Relaxed structures from a DFT study of the reaction O-Ru(C5H5)* + N2H4 → O-Ru(NHNH2)* + CpH (co-reactant's ligand exchange; following O-H* + RuCp2 → O-Ru(C5H5)* + CpH; the grafted Ru is bonded to one O and one OH of the surface) on α-cristobalite SiO2(101) with 4.9 single silanols per nm²

They can include metastable forms and reference structures, such as a clean host or a free molecule. Learned potentials proposed many of the starting structures, and made any amorphous part.

A slab (H18N2O64RuSi32), relaxed in r2SCAN+rVV10 with the first 40 atoms held:
117
Lattice="12.8567 0 0 -2.0524 12.6918 0 0 0 25" pbc="T T F"
H 7.08 2.814 6
H 3.353 5.987 6
H -0.375 9.16 6
H 8.755 12.333 6
H 1.73 0.184 6.474
H 10.859 3.357 6.474
H 7.132 6.53 6.474
H 3.405 9.703 6.474
O 5.86 1.102 7.332
O 2.133 4.275 7.332
O 11.262 7.448 7.332
O 7.535 10.621 7.332
Si 6.589 2.542 7.355
Si 2.862 5.715 7.355
Si -0.866 8.888 7.355
Si 8.264 12.061 7.355
Si 2.254 0.295 7.843
O 9.267 0.518 7.774
Si 11.383 3.467 7.843
O 5.539 3.691 7.774
Si 7.656 6.64 7.843
O 1.812 6.864 7.774
Si 3.929 9.813 7.843
O 10.941 10.037 7.774
O 0 2.816 7.898
O 9.129 5.989 7.898
O 5.402 9.162 7.898
O 1.675 12.335 7.898
Si 5.232 0.017 8.345
O 2.383 1.84 8.29
Si 1.505 3.19 8.345
O 11.512 5.013 8.29
Si 10.634 6.363 8.345
O 7.785 8.186 8.29
Si 6.907 9.536 8.345
O 4.058 11.358 8.29
O 7.806 2.577 8.414
O 4.078 5.75 8.414
O 0.351 8.923 8.414
O 9.481 12.096 8.414
Si 10.775 11.237 8.84
Si 9.109 1.72 8.853
O 10.408 2.679 8.862
Si 5.378 4.892 8.855
O 6.681 5.847 8.864
Si 1.649 8.067 8.857
O 2.956 9.016 8.863
O -0.777 12.19 8.867
O 5.268 0.636 9.834
O 1.525 3.83 9.827
O 10.668 7.011 9.819
O 6.918 10.158 9.836
O 10.51 10.636 10.311
O 8.963 1.149 10.36
O 5.191 4.317 10.354
O 1.442 7.519 10.362
O 9.22 5.315 11.198
Si 9.993 6.736 11.25
Si 4.62 0.366 11.287
O 0.109 2.154 11.262
Si 0.882 3.579 11.278
O 5.494 8.507 11.299
Si 6.276 9.925 11.296
O 1.795 11.642 11.265
O 3.597 1.581 11.611
O -0.141 4.773 11.64
O 8.953 7.92 11.599
O 5.279 11.142 11.65
Si 11.082 10.81 11.809
Si 9.438 1.365 11.894
Si 5.673 4.516 11.889
Si 1.931 7.716 11.897
O -0.313 10.153 11.905
O 7.154 3.915 12.118
O 3.394 7.065 12.087
O 10.906 0.746 12.18
O -1.633 12.379 12.181
O 9.55 2.931 12.271
O 5.772 6.077 12.283
O 2.054 9.261 12.338
O 5.779 0.399 12.416
Si 12.471 1.074 12.365
O 2.051 3.584 12.396
Si 8.698 4.299 12.355
O 11.144 6.758 12.385
Si 4.926 7.451 12.396
O 7.459 9.926 12.407
Si 1.172 10.627 12.384
Si 3.371 2.71 12.745
Si 8.778 9.055 12.737
O 8.385 0.599 12.842
O 4.641 3.705 12.839
Si -0.382 5.922 12.759
O 0.886 6.912 12.843
O 10.054 10.047 12.804
Si 5.076 12.277 12.797
O 8.913 5.025 13.803
O 1.166 11.341 13.812
O -0.092 1.663 13.865
O 5.031 8.089 13.885
H 0.85 1.78 14.075
O 2.997 1.991 14.163
H 9.812 4.976 14.157
O -0.756 5.249 14.196
H 8.686 7.408 14.248
H 5.906 8.292 14.229
O 8.55 8.362 14.197
H 3.387 1.121 14.324
O 4.982 11.631 14.277
H 4.278 10.998 14.44
H -0.216 4.52 14.512
Ru -0.369 11.53 15.063
H 8.81 11.228 15.279
H 12.421 0.029 15.466
N 10.725 11.762 15.548
H 9.876 9.971 15.621
N 9.655 10.948 15.768

A slab (H18N2O64RuSi32, net moment 2 μB), relaxed in r2SCAN+rVV10 with the first 40 atoms held:
117
Lattice="12.8567 0 0 -2.0524 12.6918 0 0 0 25" pbc="T T F"
H 7.08 2.814 6
H 3.353 5.987 6
H -0.375 9.16 6
H 8.755 12.333 6
H 1.73 0.184 6.474
H 10.859 3.357 6.474
H 7.132 6.53 6.474
H 3.405 9.703 6.474
O 5.86 1.102 7.332
O 2.133 4.275 7.332
O 11.262 7.448 7.332
O 7.535 10.621 7.332
Si 6.589 2.542 7.355
Si 2.862 5.715 7.355
Si -0.866 8.888 7.355
Si 8.264 12.061 7.355
Si 2.254 0.295 7.843
O 9.267 0.518 7.774
Si 11.383 3.467 7.843
O 5.539 3.691 7.774
Si 7.656 6.64 7.843
O 1.812 6.864 7.774
Si 3.929 9.813 7.843
O 10.941 10.037 7.774
O 0 2.816 7.898
O 9.129 5.989 7.898
O 5.402 9.162 7.898
O 1.675 12.335 7.898
Si 5.232 0.017 8.345
O 2.383 1.84 8.29
Si 1.505 3.19 8.345
O 11.512 5.013 8.29
Si 10.634 6.363 8.345
O 7.785 8.186 8.29
Si 6.907 9.536 8.345
O 4.058 11.358 8.29
O 7.806 2.577 8.414
O 4.078 5.75 8.414
O 0.351 8.923 8.414
O 9.481 12.096 8.414
Si 10.776 11.237 8.841
Si 9.109 1.72 8.853
O 10.408 2.679 8.863
Si 5.378 4.892 8.855
O 6.681 5.847 8.864
Si 1.649 8.066 8.856
O 2.955 9.016 8.863
O -0.776 12.191 8.867
O 5.258 0.638 9.835
O 1.525 3.836 9.823
O 10.668 7.012 9.819
O 6.92 10.158 9.837
O 10.516 10.641 10.314
O 8.964 1.148 10.36
O 5.194 4.315 10.354
O 1.441 7.505 10.356
O 9.231 5.31 11.2
Si 4.625 0.369 11.295
O 0.132 2.147 11.263
Si 0.889 3.581 11.276
Si 9.999 6.733 11.252
O 5.499 8.507 11.302
Si 6.282 9.923 11.299
O 1.806 11.643 11.282
O 3.599 1.577 11.638
O -0.146 4.764 11.641
O 8.957 7.913 11.607
O 5.286 11.141 11.654
Si 11.095 10.807 11.811
Si 9.449 1.36 11.891
Si 5.684 4.515 11.887
Si 1.941 7.698 11.887
O -0.3 10.151 11.898
O 7.164 3.91 12.113
O 3.404 7.045 12.069
O 10.92 0.742 12.167
O -1.618 12.375 12.196
O 9.559 2.925 12.271
O 5.789 6.077 12.277
O 2.07 9.244 12.318
O 5.796 0.41 12.411
Si 12.484 1.071 12.364
O 2.065 3.604 12.385
Si 8.707 4.293 12.355
O 11.153 6.758 12.384
Si 4.93 7.443 12.391
O 7.467 9.924 12.408
Si 1.188 10.608 12.385
Si 8.787 9.055 12.739
O 8.406 0.588 12.846
Si 3.375 2.725 12.754
O 4.653 3.709 12.842
Si -0.377 5.916 12.758
O 0.898 6.898 12.839
O 10.064 10.045 12.803
Si 5.085 12.279 12.798
O 8.92 5.016 13.804
O 1.202 11.282 13.831
O -0.094 1.666 13.865
O 5.017 8.073 13.884
H 0.847 1.795 14.08
O 2.978 2.046 14.184
H 9.82 4.972 14.157
O -0.752 5.247 14.198
H 5.884 8.306 14.229
O 8.565 8.373 14.206
H 8.69 7.417 14.26
O 4.978 11.639 14.28
H 3.346 1.176 14.389
H -0.212 4.519 14.514
H 4.228 11.063 14.456
Ru -0.325 11.56 15.058
H 8.816 11.242 15.32
H 12.435 0.034 15.444
N 10.741 11.77 15.546
H 9.899 9.976 15.622
N 9.684 10.955 15.76
